Relaxed surfaces of CaRh3As2 (C2/m)

Miller indices refer to the conventional cell with roughly a = 16.4 Å, b = 4.0 Å, c = 9.9 Å, beta = 107.6°. A slab's termination, or an adsorbate's site, needn't be the most stable one. Unless it was free, the lattice is the bulk crystal's, which may come from another functional.

A (11-3) slab (30 As, 15 Ca and 45 Rh atoms), relaxed in r2SCAN:
90
Lattice="8.3444 0 0 2.6443 14.373 0 0 0 26.475" pbc="T T F"
As 2.23 10.018 7.418
As 5.904 5.491 7.797
As 1.78 4.267 7.887
Rh 2.446 1.965 8.015
Ca 3.129 7.067 7.967
Ca 7.457 2.934 8.241
Rh 8.274 5.959 8.245
Rh 8.769 11.473 8.186
Rh 2.945 12.355 8.172
Rh 9.166 14.316 8.233
Rh 8.805 8.653 8.291
Ca 5.987 13.088 8.323
Rh 6.169 7.743 8.41
Rh 4.418 10.027 8.365
As 0.749 0.341 8.528
As 4.734 1.64 8.691
Rh 4.103 4.162 8.726
As 6.864 10.196 8.719
As 9.608 12.863 10.026
As 9.205 7.194 10.196
As 4.731 8.402 10.221
Rh 1.547 4.768 10.258
Rh 7.732 0.975 10.518
Ca 2.11 9.984 10.502
Rh 5.083 0.063 10.595
Rh 5.59 2.841 10.743
Rh 7.349 8.864 10.711
Rh 3.565 12.968 10.733
Ca 6.531 5.849 10.758
Rh 7.737 11.622 10.771
Ca 2.392 1.688 10.857
Rh 5.18 10.673 10.9
As 8.197 3.264 11.229
As 3.809 4.54 11.214
Rh 3.077 7.002 11.236
As 5.882 13.18 11.391
As 6.066 1.391 12.553
Rh 8.975 7.587 12.692
As 8.174 10.046 12.733
As 3.739 11.313 12.726
Ca 9.51 12.882 13.05
Rh 6.792 3.899 13.086
Rh 8.361 1.56 13.238
Rh 4.178 2.97 13.186
Rh 4.629 5.747 13.246
Ca 5.511 8.747 13.238
Rh 6.393 11.746 13.229
Rh 4.199 0.15 13.289
Ca 1.512 4.611 13.425
Rh 4.23 13.595 13.389
As 7.283 6.18 13.749
As 2.848 7.447 13.742
Rh 2.047 9.906 13.783
As 2.311 1.729 13.922
As 5.14 4.313 15.084
Rh 7.945 10.492 15.24
As 2.824 14.229 15.246
As 7.212 12.953 15.261
Ca 5.986 1.432 15.618
Rh 5.842 6.821 15.575
Rh 2.787 0.279 15.732
Rh 7.457 4.525 15.742
Rh 3.285 5.871 15.704
Ca 4.49 11.644 15.717
Rh 3.673 8.629 15.764
Rh 3.294 3.058 15.88
Rh 0.645 2.145 15.957
Ca 8.911 7.51 15.973
Rh 9.475 12.725 16.217
As 6.29 9.092 16.255
As 10.161 10.299 16.279
As 1.414 4.63 16.449
Rh 6.919 13.332 17.749
As 3.643 1.48 17.784
As 4.157 7.297 17.757
As 7.628 2.779 17.947
Rh 6.603 7.466 18.11
Rh 4.853 9.75 18.065
Ca 0.92 0.186 18.234
Rh 1.856 3.177 18.242
Ca 5.035 4.405 18.152
Rh 2.217 8.84 18.184
Rh 2.748 11.534 18.23
Rh 8.076 5.138 18.303
Rh 2.252 6.02 18.289
Rh 5.931 1.156 18.46
Ca 7.893 10.426 18.508
As 9.242 13.227 18.588
As 5.118 12.002 18.678
As 8.792 7.476 19.057

A (100) slab (12 As, 6 Ca and 18 Rh atoms), relaxed in r2SCAN with the first 12 atoms held:
36
Lattice="3.9703 0 0 0 9.8595 0 0 0 29.1816" pbc="T T F"
Rh 0 2.998 12.722
As 1.985 7.514 12.685
Ca 0 0 13.312
Rh 1.985 4.93 13.312
As 1.985 2.346 13.938
Rh 0 6.861 13.901
Rh 1.985 8.408 15.243
As 1.985 6.031 15.447
Ca 0 3.73 15.781
Rh 1.985 1.257 16.112
As 0 9.516 16.312
Rh 0 7.006 16.669
As 0 3.643 7.601
Rh 0 6.074 7.825
Ca 1.985 1.204 8.155
As 1.985 7.29 8.431
Rh 0 8.737 8.599
Rh 1.985 4.426 8.748
Rh 0 2.885 9.933
As 0 0.392 10.418
Rh 1.985 8.631 10.559
Ca 0 6.184 10.778
As 1.985 3.85 11.089
Rh 1.985 1.485 11.409
Rh 1.985 5.273 17.706
As 1.985 2.761 18.036
Rh 0 1.149 18.275
Ca 1.985 8.579 18.57
As 0 6.246 18.878
Rh 0 3.878 19.158
As 0 0.023 20.441
Rh 1.985 5.474 20.461
Rh 0 7.433 20.865
Ca 1.985 2.339 21.001
Rh 1.985 9.181 21.519
As 0 4.696 21.579

A (001) slab (24 As, 12 Ca and 36 Rh atoms), relaxed in r2SCAN with the first 40 atoms held:
72
Lattice="7.9405 0 0 -1.9851 8.1048 0 0 0 33.8348" pbc="T T F"
Rh 1.985 5.756 11.963
Rh 5.955 5.756 11.963
Rh 0 0.335 12.654
Rh 3.97 0.335 12.654
Ca 0 3.472 12.871
Ca 3.97 3.472 12.871
As 1.985 1.3 13.641
As 5.955 1.3 13.641
Rh 0 6.697 13.728
Rh 3.97 6.697 13.728
As 1.985 5.345 14.465
As 5.955 5.345 14.465
Rh 1.985 3.048 15.33
Rh 5.955 3.048 15.33
Ca 0 0 15.691
Ca 3.97 0 15.691
Rh 0 5.057 16.052
Rh 3.97 5.057 16.052
As 0 2.76 16.917
As 3.97 2.76 16.917
Rh 1.985 1.408 17.655
Rh 5.955 1.408 17.655
As 0 6.805 17.742
As 3.97 6.805 17.742
Ca 1.985 4.632 18.511
Ca 5.955 4.632 18.511
Rh 1.985 7.77 18.728
Rh 5.955 7.77 18.728
Rh 0 2.349 19.419
Rh 3.97 2.349 19.419
As 1.985 0.891 19.983
As 5.955 0.891 19.983
Rh 0 6.629 20.395
Rh 3.97 6.629 20.395
As 0 4.263 20.806
As 3.97 4.263 20.806
Rh 1.985 2.805 21.371
Rh 5.955 2.805 21.371
Rh 1.985 5.489 22.061
Rh 5.955 5.489 22.061
As 3.968 5.4 7.579
As 1.978 1.726 8.332
As 5.961 1.736 8.338
Rh 1.997 4.247 8.33
Rh 5.942 4.247 8.33
Ca 5.947 7.542 9.099
Ca 1.996 7.563 9.102
Rh 0.004 2.574 9.299
Rh 3.964 2.573 9.349
Rh 0.002 5.225 9.986
Rh 3.969 5.283 9.994
As 1.974 3.825 10.627
As 5.968 3.834 10.626
Rh 1.992 1.449 10.987
Rh 5.947 1.455 10.962
As 0 7.17 11.357
As 3.971 7.212 11.401
Ca 3.965 0.515 22.211
Ca 0.01 0.543 22.29
As -0.016 6.436 23.024
As 3.984 6.408 23.034
Rh 3.962 3.789 23.228
Rh 0.01 3.866 23.169
As 5.985 2.453 23.871
As 1.949 2.604 23.973
Rh 1.888 0.02 24.658
Rh 4.064 8.102 24.661
Rh 3.958 1.531 24.879
Ca 5.98 5.215 25.042
Ca 1.961 5.723 25.045
Rh -0.018 1.982 25.21
As 5.957 7.897 26.118

A (40-1) slab (36 As, 18 Ca and 54 Rh atoms), relaxed in r2SCAN:
108
Lattice="7.9405 0 0 1.9851 18.9432 0 0 0 27.0948" pbc="T T F"
Ca 7.94 0.057 7.816
As 3.97 14.611 7.937
As 7.941 14.612 7.938
Ca 3.971 6.136 7.994
Ca 7.94 6.062 8.002
Rh 7.94 3 8.244
Rh 3.97 3.075 8.181
Rh 1.983 8.982 8.733
Rh 5.958 8.979 8.732
As 2.025 1.975 8.939
As 5.916 1.974 8.939
Rh 3.941 16.78 8.977
Rh 7.969 16.781 8.978
As 3.972 10.443 9.062
As 7.939 10.449 9.062
Rh 5.955 14.915 9.25
Rh 1.985 14.905 9.265
Rh 2.009 4.406 9.526
Rh 5.932 4.404 9.529
Rh 3.969 12.911 9.612
Rh 7.942 12.913 9.614
As 1.979 7.075 10.037
As 5.961 7.074 10.037
As 5.955 17.535 10.035
As 1.985 17.383 10.181
Rh 1.985 11.07 10.469
Rh 5.955 11.073 10.465
Rh 1.963 0.143 10.556
Rh 5.977 0.144 10.559
Rh 7.94 5.934 10.908
Rh 3.971 5.957 10.908
As 1.986 13.351 11.084
As 5.955 13.357 11.07
Ca 3.97 2.405 11.226
Ca 7.941 2.425 11.222
Ca 3.969 8.954 11.631
Ca 7.942 8.954 11.63
Ca 3.995 15.595 11.772
Ca 7.916 15.594 11.772
As 1.985 4.648 11.906
As 5.955 4.648 11.91
Rh 3.975 11.982 12.289
Rh 7.936 11.982 12.289
Rh 5.956 17.998 12.448
Rh 1.984 17.982 12.511
Rh 1.983 6.883 12.743
Rh 5.957 6.885 12.745
As 1.987 0.641 12.915
As 5.954 0.644 12.918
As 1.985 10.897 13.06
As 5.955 10.875 13.073
Rh 3.97 5.007 13.481
Rh 7.94 5.01 13.489
Rh 1.985 13.501 13.547
Rh 5.955 13.501 13.547
Rh 1.985 3.049 13.606
Rh 5.955 3.051 13.614
As 1.985 16.105 14.035
As 5.956 16.126 14.022
As 3.972 7.414 14.177
As 7.939 7.417 14.18
Rh 3.968 1.173 14.35
Rh 7.943 1.175 14.352
Rh 1.986 9.019 14.584
Rh 5.955 9.003 14.646
Rh 3.975 15.02 14.806
Rh 7.936 15.019 14.805
As 3.97 3.41 15.185
As 7.94 3.411 15.189
Ca 3.995 11.408 15.323
Ca 7.916 11.406 15.323
Ca 3.969 18.048 15.465
Ca 7.942 18.047 15.464
Ca 1.985 5.633 15.873
Ca 5.956 5.653 15.869
As 5.956 13.645 16.025
As 1.984 13.65 16.011
Rh 1.985 2.124 16.187
Rh 5.955 2.101 16.187
Rh 3.949 7.915 16.536
Rh 7.962 7.916 16.538
Rh 1.985 15.931 16.626
Rh 5.956 15.928 16.63
As 1.985 9.619 16.914
As 3.965 0.984 17.057
As 7.946 0.984 17.058
As 5.955 9.467 17.06
Rh 3.969 14.088 17.481
Rh 7.942 14.09 17.483
Rh 3.994 3.654 17.566
Rh 7.917 3.652 17.569
Rh 1.985 12.096 17.83
Rh 5.956 12.087 17.845
As 3.972 16.552 18.033
As 7.939 16.558 18.033
Rh 3.941 10.22 18.117
Rh 7.969 10.221 18.118
As 4.01 6.084 18.155
As 7.901 6.083 18.156
Rh 1.987 18.019 18.362
Rh 5.953 18.022 18.363
Rh 5.955 4.984 18.913
Rh 1.985 5.058 18.85
Ca 5.955 1.922 19.101
Ca 1.986 1.996 19.093
As 3.97 12.39 19.157
As 7.941 12.391 19.157
Ca 1.985 8.001 19.279
